Relaxed point defects in Zr2InN (P63/mmc)

Each is one defect in a periodic cell, named by the atoms that it adds and removes. Nearby atoms may have rearranged, and its site needn't be the most stable one. Unless it was free, the lattice is the bulk crystal's, which may come from another functional.

One N vacancy (In18N17Zr36), relaxed in PBEsol:
71
Lattice="-9.7808 0 0 4.8904 -8.4704 0 0 0 14.8088" pbc="T T T"
N -3.25 -5.629 0
N 3.25 -5.629 0
N -4.89 -2.823 0.022
N -1.64 -2.841 0
N 1.64 -2.841 0
N -6.5 0 0
N -3.281 0 0
Zr -3.216 -7.503 1.241
Zr 0 -7.523 1.239
Zr 3.216 -7.503 1.241
Zr -4.89 -4.725 1.225
Zr -1.624 -4.709 1.239
Zr 1.624 -4.709 1.239
Zr -6.538 -1.872 1.225
Zr -3.243 -1.872 1.225
Zr 0 -1.934 1.241
In -4.89 -6.593 3.706
In -1.636 -6.591 3.704
In 1.636 -6.591 3.704
In -6.517 -3.763 3.699
In -3.264 -3.763 3.699
In 0 -3.758 3.704
In -8.155 -0.938 3.706
In -4.89 -0.945 3.699
In -1.625 -0.938 3.706
Zr -3.261 -7.53 6.165
Zr 0 -7.531 6.166
Zr 3.261 -7.53 6.165
Zr -4.89 -4.704 6.172
Zr -1.632 -4.705 6.166
Zr 1.632 -4.705 6.166
Zr -6.519 -1.883 6.172
Zr -3.262 -1.883 6.172
Zr 0 -1.881 6.165
N -3.26 -5.646 7.404
N 0 -5.647 7.399
N 3.26 -5.646 7.404
N -4.89 -2.823 7.41
N -1.631 -2.825 7.404
N 1.631 -2.825 7.404
N -6.519 0 7.404
N -3.262 0 7.404
N 0 0 7.404
Zr -4.89 -6.589 8.644
Zr -1.628 -6.587 8.637
Zr 1.628 -6.587 8.637
Zr -6.522 -3.766 8.643
Zr -3.259 -3.766 8.643
Zr 0 -3.767 8.637
Zr -8.151 -0.941 8.644
Zr -4.89 -0.939 8.643
Zr -1.629 -0.941 8.644
In -3.265 -7.532 11.103
In 0 -7.525 11.11
In 3.265 -7.532 11.103
In -4.89 -4.713 11.105
In -1.627 -4.708 11.11
In 1.627 -4.708 11.11
In -6.526 -1.879 11.105
In -3.254 -1.879 11.105
In 0 -1.877 11.103
Zr -1.647 -6.598 13.584
Zr 1.647 -6.598 13.584
Zr -4.89 -6.536 13.568
Zr -6.515 -3.761 13.569
Zr -3.266 -3.761 13.569
Zr 0 -3.745 13.584
Zr -8.106 -0.967 13.568
Zr -1.675 -0.967 13.568
Zr -4.89 -0.948 13.569
N 0 -5.647 14.787
